Relaxed surfaces of CuAl (C2/m)

Miller indices refer to the conventional cell with roughly a = 12.1 Å, b = 4.1 Å, c = 6.9 Å, beta = 125.0°. A slab's termination, or an adsorbate's site, needn't be the most stable one. Unless it was free, the lattice is the bulk crystal's, which may come from another functional.

A (010) slab with CO added as an adsorbate (20 Al, 1 C, 20 Cu and 1 O atoms), relaxed in RPBE with the first 20 atoms held:
42
Lattice="6.9904 0 0 0.0079 10.0178 0 0 0 20.346" pbc="T T F"
Al 2.687 3.749 5.733
Al 0.004 5.009 5.718
Al 4.311 6.269 5.733
Cu 0 0 5.759
Cu 2.44 1.069 5.799
Cu 0.269 2.578 5.824
Cu 6.729 7.44 5.824
Cu 4.558 8.948 5.799
Al 4.933 1.544 5.88
Al 2.066 8.474 5.88
Al 0.851 1.185 7.841
Al 5.663 3.462 7.835
Al 1.335 6.556 7.835
Al 6.148 8.833 7.841
Al 3.495 0 7.898
Cu 3.388 2.45 7.936
Cu 1.181 3.923 7.918
Cu 3.499 5.009 7.867
Cu 5.817 6.095 7.918
Cu 3.611 7.568 7.936
Cu 2.315 1.087 9.921
Cu 0.114 2.556 9.881
Al 0.004 5.009 9.914
Cu 6.884 7.462 9.882
Cu 4.683 8.93 9.922
Cu 0 0 9.99
Al 4.833 1.523 9.98
Al 2.646 3.83 10.022
Al 4.352 6.187 10.022
Al 2.165 8.494 9.979
Al 5.57 3.422 11.892
Al 1.425 6.597 11.893
Cu 3.225 2.407 11.988
Cu 1.025 3.95 12.02
Cu 5.971 6.067 12.02
Cu 3.772 7.61 11.987
Al 3.494 0 12.129
Al 0.805 1.278 12.101
Al 6.192 8.739 12.101
Cu 3.498 5.009 12.229
C 3.497 5.007 14.113
O 3.497 5.005 15.265

A (010) slab with CO added as an adsorbate (20 Al, 1 C, 20 Cu and 1 O atoms), relaxed in RPBE with the first 20 atoms held:
42
Lattice="6.9904 0 0 0.0079 10.0178 0 0 0 20.346" pbc="T T F"
Al 2.687 3.749 5.733
Al 0.004 5.009 5.718
Al 4.311 6.269 5.733
Cu 0 0 5.759
Cu 2.44 1.069 5.799
Cu 0.269 2.578 5.824
Cu 6.729 7.44 5.824
Cu 4.558 8.948 5.799
Al 4.933 1.544 5.88
Al 2.066 8.474 5.88
Al 0.851 1.185 7.841
Al 5.663 3.462 7.835
Al 1.335 6.556 7.835
Al 6.148 8.833 7.841
Al 3.495 0 7.898
Cu 3.388 2.45 7.936
Cu 1.181 3.923 7.918
Cu 3.499 5.009 7.867
Cu 5.817 6.095 7.918
Cu 3.611 7.568 7.936
Cu 2.325 1.068 9.944
Cu 0.118 2.551 9.926
Al 0.004 5.008 9.924
Cu 6.881 7.466 9.927
Cu 4.674 8.95 9.944
Cu 0.001 0 9.969
Al 4.84 1.539 10.008
Al 2.655 3.805 9.996
Al 4.343 6.213 9.996
Al 2.159 8.478 10.008
Al 5.581 3.463 11.945
Al 1.418 6.554 11.944
Cu 3.291 2.451 12.014
Cu 1.075 4.007 12.036
Cu 5.923 6.01 12.036
Cu 3.707 7.567 12.014
Al 3.494 0 12.107
Al 0.915 1.413 12.112
Cu 3.499 5.009 12.073
Al 6.083 8.604 12.111
C 6.984 0.002 13.486
O 6.979 0.005 14.677

A (010) slab with CO2H added as an adsorbate (20 Al, 1 C, 20 Cu, 1 H and 2 O atoms), relaxed in RPBE with the first 20 atoms held:
44
Lattice="6.9904 0 0 0.0079 10.0178 0 0 0 20.346" pbc="T T F"
Al 2.687 3.749 5.733
Al 0.004 5.009 5.718
Al 4.311 6.269 5.733
Cu 0 0 5.759
Cu 2.44 1.069 5.799
Cu 0.269 2.578 5.824
Cu 6.729 7.44 5.824
Cu 4.558 8.948 5.799
Al 4.933 1.544 5.88
Al 2.066 8.474 5.88
Al 0.851 1.185 7.841
Al 5.663 3.462 7.835
Al 1.335 6.556 7.835
Al 6.148 8.833 7.841
Al 3.495 0 7.898
Cu 3.388 2.45 7.936
Cu 1.181 3.923 7.918
Cu 3.499 5.009 7.867
Cu 5.817 6.095 7.918
Cu 3.611 7.568 7.936
Cu 2.332 1.057 9.932
Cu 0.11 2.553 9.891
Al 6.991 5.006 9.922
Cu 6.883 7.467 9.915
Cu 4.667 8.966 9.946
Al 4.838 1.551 10.021
Al 2.66 3.814 9.992
Al 4.338 6.209 9.993
Al 2.16 8.463 9.996
Cu 6.997 10.014 10.031
Al 5.595 3.474 11.945
Al 1.421 6.52 11.923
Cu 3.308 2.454 12.017
Cu 1.089 4.002 12.044
Cu 5.922 6.002 12.037
Cu 3.693 7.566 12.018
Al 0.946 1.484 12.052
Cu 3.508 5.007 12.079
Al 6.029 8.517 12.107
Al 3.467 10.014 12.101
C 0.32 0.424 13.693
O 6.626 9.367 13.657
O 0.597 0.815 14.948
H 1.122 1.639 14.892

A (010) slab with CO2H added as an adsorbate (20 Al, 1 C, 20 Cu, 1 H and 2 O atoms), relaxed in RPBE with the first 20 atoms held:
44
Lattice="6.9904 0 0 0.0079 10.0178 0 0 0 20.346" pbc="T T F"
Al 2.687 3.749 5.733
Al 0.004 5.009 5.718
Al 4.311 6.269 5.733
Cu 0 0 5.759
Cu 2.44 1.069 5.799
Cu 0.269 2.578 5.824
Cu 6.729 7.44 5.824
Cu 4.558 8.948 5.799
Al 4.933 1.544 5.88
Al 2.066 8.474 5.88
Al 0.851 1.185 7.841
Al 5.663 3.462 7.835
Al 1.335 6.556 7.835
Al 6.148 8.833 7.841
Al 3.495 0 7.898
Cu 3.388 2.45 7.936
Cu 1.181 3.923 7.918
Cu 3.499 5.009 7.867
Cu 5.817 6.095 7.918
Cu 3.611 7.568 7.936
Cu 2.335 1.06 9.934
Cu 0.117 2.57 9.877
Al 0.033 5.025 9.918
Cu 4.656 8.951 9.903
Cu 0.011 0.002 10.009
Al 4.836 1.535 9.976
Al 2.664 3.764 9.987
Al 4.325 6.173 9.962
Al 2.142 8.447 10.011
Cu 6.83 7.476 10.064
Cu 5.862 5.915 11.945
Cu 3.806 7.576 11.944
Cu 3.217 2.431 12.03
Al 5.556 3.408 11.95
Cu 1.053 3.961 12.014
Al 1.452 6.539 12.038
Al 0.8 1.362 12.077
Cu 3.471 4.989 12.056
Al 3.455 10.016 12.128
Al 6.083 8.96 12.153
C 0.751 7.466 13.772
O 6.869 8.403 13.789
H 1.874 6.455 14.9
O 1.196 7.154 15.001

A (31-2) slab with CO added as an adsorbate (30 Al, 1 C, 30 Cu and 1 O atoms), relaxed in RPBE with the first 35 atoms held:
62
Lattice="6.4508 0 0 0.0108 17.4117 0 0 0 21.8786" pbc="T T F"
Cu 4.301 7.351 6.547
Al 3.725 1.159 6.557
Cu 4.214 16.038 6.572
Cu 2.939 3.502 6.799
Al 2.331 5.971 6.846
Al 4.782 13.498 6.875
Al 2.335 14.47 6.875
Al 4.934 5.021 6.979
Al 4.449 9.736 6.973
Cu 2.833 11.899 7.051
Cu 2.182 8.491 7.212
Cu 1.902 16.947 7.239
Al 1.062 1.927 7.31
Al 0.708 10.468 7.443
Al 0.006 7.276 7.65
Al 6.381 15.44 7.697
Cu 0.749 4.387 7.815
Cu 5.657 0.332 7.915
Cu 0.666 12.994 7.856
Cu 5.148 2.837 8.152
Cu 5.1 11.612 8.424
Al 3.708 16.254 9.017
Cu 3.112 1.521 9.107
Al 3.772 7.658 9.07
Cu 3.037 10.258 9.086
Al 3.077 4.083 9.301
Al 3.069 12.832 9.431
Cu 1.637 6.219 9.452
Cu 1.61 14.881 9.532
Al 1.233 0.072 9.689
Al 1.238 8.778 9.689
Cu 0.866 2.675 9.847
Al 5.857 4.724 9.948
Cu 0.839 11.338 9.926
Al 5.85 13.473 10.078
Cu 5.818 16.035 10.233
Cu 5.894 7.3 10.291
Al 5.15 9.901 10.308
Al 5.192 1.327 10.451
Cu 3.827 5.959 10.944
Cu 3.785 14.729 11.227
Cu 3.259 17.234 11.441
Cu 1.82 4.572 11.532
Al 2.56 2.133 11.639
Cu 1.726 13.179 11.558
Al 2.477 10.308 11.718
Al 1.762 7.095 11.935
Cu 0.575 0.628 12.121
Al 1.411 15.639 12.061
Cu 0.299 9.085 12.157
Cu 6.096 5.657 12.326
Al 0.127 3.089 12.443
Al 4.482 7.832 12.395
Al 3.993 12.546 12.407
Al 4.139 4.089 12.505
Al 0.149 11.595 12.536
Cu 5.996 14.054 12.585
Al 5.217 16.398 12.745
Cu 4.629 10.215 12.828
Cu 4.677 1.538 13.021
C 4.198 1.447 14.828
O 3.914 1.375 15.944

A (31-2) slab with CO added as an adsorbate (30 Al, 1 C, 30 Cu and 1 O atoms), relaxed in RPBE with the first 35 atoms held:
62
Lattice="6.4508 0 0 0.0108 17.4117 0 0 0 21.8786" pbc="T T F"
Cu 4.301 7.351 6.547
Al 3.725 1.159 6.557
Cu 4.214 16.038 6.572
Cu 2.939 3.502 6.799
Al 2.331 5.971 6.846
Al 4.782 13.498 6.875
Al 2.335 14.47 6.875
Al 4.934 5.021 6.979
Al 4.449 9.736 6.973
Cu 2.833 11.899 7.051
Cu 2.182 8.491 7.212
Cu 1.902 16.947 7.239
Al 1.062 1.927 7.31
Al 0.708 10.468 7.443
Al 0.006 7.276 7.65
Al 6.381 15.44 7.697
Cu 0.749 4.387 7.815
Cu 5.657 0.332 7.915
Cu 0.666 12.994 7.856
Cu 5.148 2.837 8.152
Cu 5.1 11.612 8.424
Al 3.708 16.254 9.017
Cu 3.112 1.521 9.107
Al 3.772 7.658 9.07
Cu 3.037 10.258 9.086
Al 3.077 4.083 9.301
Al 3.069 12.832 9.431
Cu 1.637 6.219 9.452
Cu 1.61 14.881 9.532
Al 1.233 0.072 9.689
Al 1.238 8.778 9.689
Cu 0.866 2.675 9.847
Al 5.857 4.724 9.948
Cu 0.839 11.338 9.926
Al 5.85 13.473 10.078
Cu 5.82 16.02 10.241
Cu 5.886 7.298 10.289
Al 5.151 9.898 10.305
Al 5.219 1.265 10.352
Cu 3.837 5.914 10.977
Cu 3.778 14.742 11.226
Cu 1.803 4.58 11.52
Cu 3.239 17.263 11.474
Cu 1.725 13.185 11.558
Al 2.575 2.182 11.682
Al 2.473 10.307 11.72
Al 1.766 7.095 11.925
Cu 0.593 0.653 12.125
Al 1.404 15.65 12.053
Cu 0.296 9.084 12.16
Cu 6.084 5.671 12.32
Al 4.478 7.831 12.386
Al 3.993 12.551 12.402
Al 0.093 3.123 12.457
Al 0.146 11.602 12.539
Cu 5.986 14.076 12.571
Al 4.083 4.129 12.731
Cu 4.71 1.542 12.811
Cu 4.627 10.217 12.826
Al 5.212 16.435 12.775
C 3.72 4.357 14.706
O 3.558 4.482 15.841

A (31-2) slab with CO2H added as an adsorbate (30 Al, 1 C, 30 Cu, 1 H and 2 O atoms), relaxed in RPBE with the first 35 atoms held:
64
Lattice="6.4508 0 0 0.0108 17.4117 0 0 0 21.8786" pbc="T T F"
Cu 4.301 7.351 6.547
Al 3.725 1.159 6.557
Cu 4.214 16.038 6.572
Cu 2.939 3.502 6.799
Al 2.331 5.971 6.846
Al 4.782 13.498 6.875
Al 2.335 14.47 6.875
Al 4.934 5.021 6.979
Al 4.449 9.736 6.973
Cu 2.833 11.899 7.051
Cu 2.182 8.491 7.212
Cu 1.902 16.947 7.239
Al 1.062 1.927 7.31
Al 0.708 10.468 7.443
Al 0.006 7.276 7.65
Al 6.381 15.44 7.697
Cu 0.749 4.387 7.815
Cu 5.657 0.332 7.915
Cu 0.666 12.994 7.856
Cu 5.148 2.837 8.152
Cu 5.1 11.612 8.424
Al 3.708 16.254 9.017
Cu 3.112 1.521 9.107
Al 3.772 7.658 9.07
Cu 3.037 10.258 9.086
Al 3.077 4.083 9.301
Al 3.069 12.832 9.431
Cu 1.637 6.219 9.452
Cu 1.61 14.881 9.532
Al 1.233 0.072 9.689
Al 1.238 8.778 9.689
Cu 0.866 2.675 9.847
Al 5.857 4.724 9.948
Cu 0.839 11.338 9.926
Al 5.85 13.473 10.078
Cu 5.815 16.025 10.244
Cu 5.865 7.338 10.345
Al 5.144 9.888 10.315
Al 5.217 1.276 10.365
Cu 3.878 5.93 10.956
Cu 3.773 14.738 11.24
Cu 1.871 4.579 11.507
Cu 3.24 17.284 11.493
Cu 1.724 13.165 11.569
Al 2.615 2.226 11.719
Al 2.447 10.262 11.73
Al 1.872 7.129 11.896
Cu 0.613 0.674 12.121
Al 1.401 15.646 12.052
Cu 6.211 5.681 12.225
Cu 0.266 9.008 12.211
Al 0.1 3.152 12.423
Al 4.001 12.488 12.357
Al 0.112 11.561 12.509
Cu 5.98 14.056 12.57
Cu 4.732 1.577 12.84
Al 4.101 4.257 12.847
Al 4.512 7.602 12.775
Cu 4.606 10.11 12.817
Al 5.233 16.446 12.771
O 3.91 5.19 14.502
C 4.165 6.445 14.524
H 4.31 7.907 15.705
O 4.118 6.952 15.773

A (31-2) slab with CO2H added as an adsorbate (30 Al, 1 C, 30 Cu, 1 H and 2 O atoms), relaxed in RPBE with the first 35 atoms held:
64
Lattice="6.4508 0 0 0.0108 17.4117 0 0 0 21.8786" pbc="T T F"
Cu 4.301 7.351 6.547
Al 3.725 1.159 6.557
Cu 4.214 16.038 6.572
Cu 2.939 3.502 6.799
Al 2.331 5.971 6.846
Al 4.782 13.498 6.875
Al 2.335 14.47 6.875
Al 4.934 5.021 6.979
Al 4.449 9.736 6.973
Cu 2.833 11.899 7.051
Cu 2.182 8.491 7.212
Cu 1.902 16.947 7.239
Al 1.062 1.927 7.31
Al 0.708 10.468 7.443
Al 0.006 7.276 7.65
Al 6.381 15.44 7.697
Cu 0.749 4.387 7.815
Cu 5.657 0.332 7.915
Cu 0.666 12.994 7.856
Cu 5.148 2.837 8.152
Cu 5.1 11.612 8.424
Al 3.708 16.254 9.017
Cu 3.112 1.521 9.107
Al 3.772 7.658 9.07
Cu 3.037 10.258 9.086
Al 3.077 4.083 9.301
Al 3.069 12.832 9.431
Cu 1.637 6.219 9.452
Cu 1.61 14.881 9.532
Al 1.233 0.072 9.689
Al 1.238 8.778 9.689
Cu 0.866 2.675 9.847
Al 5.857 4.724 9.948
Cu 0.839 11.338 9.926
Al 5.85 13.473 10.078
Cu 5.818 16.024 10.246
Al 5.214 1.266 10.343
Cu 5.897 7.273 10.315
Al 5.154 9.9 10.294
Cu 3.829 5.894 10.936
Cu 3.775 14.742 11.223
Cu 1.773 4.589 11.511
Cu 3.234 17.26 11.48
Cu 1.723 13.184 11.559
Al 2.535 2.168 11.685
Al 2.474 10.319 11.714
Al 1.789 7.095 11.904
Cu 0.567 0.628 12.112
Cu 0.295 9.083 12.146
Al 1.401 15.644 12.057
Al 4.437 7.87 12.312
Al 0.045 3.106 12.35
Al 3.99 12.558 12.405
Cu 6.071 5.753 12.484
Al 0.144 11.602 12.536
Cu 5.983 14.075 12.571
Cu 4.686 1.547 12.799
Al 3.998 4.115 12.762
Cu 4.63 10.227 12.819
Al 5.197 16.427 12.781
C 5.229 5.665 14.292
O 4.2 4.913 14.477
H 6.421 6.804 15.191
O 5.659 6.243 15.428

A (31-2) slab (30 Al and 30 Cu atoms), relaxed in RPBE with the first 35 atoms held:
60
Lattice="6.4508 0 0 0.0108 17.4117 0 0 0 21.8786" pbc="T T F"
Cu 4.301 7.351 6.547
Al 3.725 1.159 6.557
Cu 4.214 16.038 6.572
Cu 2.939 3.502 6.799
Al 2.331 5.971 6.846
Al 4.782 13.498 6.875
Al 2.335 14.47 6.875
Al 4.934 5.021 6.979
Al 4.449 9.736 6.973
Cu 2.833 11.899 7.051
Cu 2.182 8.491 7.212
Cu 1.902 16.947 7.239
Al 1.062 1.927 7.31
Al 0.708 10.468 7.443
Al 0.006 7.276 7.65
Al 6.381 15.44 7.697
Cu 0.749 4.387 7.815
Cu 5.657 0.332 7.915
Cu 0.666 12.994 7.856
Cu 5.148 2.837 8.152
Cu 5.1 11.612 8.424
Al 3.708 16.254 9.017
Cu 3.112 1.521 9.107
Al 3.772 7.658 9.07
Cu 3.037 10.258 9.086
Al 3.077 4.083 9.301
Al 3.069 12.832 9.431
Cu 1.637 6.219 9.452
Cu 1.61 14.881 9.532
Al 1.233 0.072 9.689
Al 1.238 8.778 9.689
Cu 0.866 2.675 9.847
Al 5.857 4.724 9.948
Cu 0.839 11.338 9.926
Al 5.85 13.473 10.078
Cu 5.89 7.302 10.287
Al 5.152 9.9 10.309
Cu 5.814 16.035 10.258
Al 5.216 1.301 10.358
Cu 3.831 5.946 10.948
Cu 3.781 14.726 11.224
Cu 1.813 4.571 11.522
Cu 3.263 17.232 11.466
Cu 1.729 13.172 11.562
Al 2.552 2.133 11.672
Al 2.474 10.303 11.719
Al 1.772 7.095 11.935
Cu 0.578 0.623 12.131
Al 1.41 15.631 12.062
Cu 0.298 9.078 12.164
Cu 6.098 5.669 12.333
Al 4.484 7.82 12.403
Al 3.996 12.543 12.404
Al 0.139 3.098 12.495
Al 4.146 4.07 12.511
Al 0.148 11.593 12.541
Cu 5.992 14.059 12.58
Cu 4.714 1.528 12.804
Cu 4.628 10.208 12.825
Al 5.213 16.408 12.805
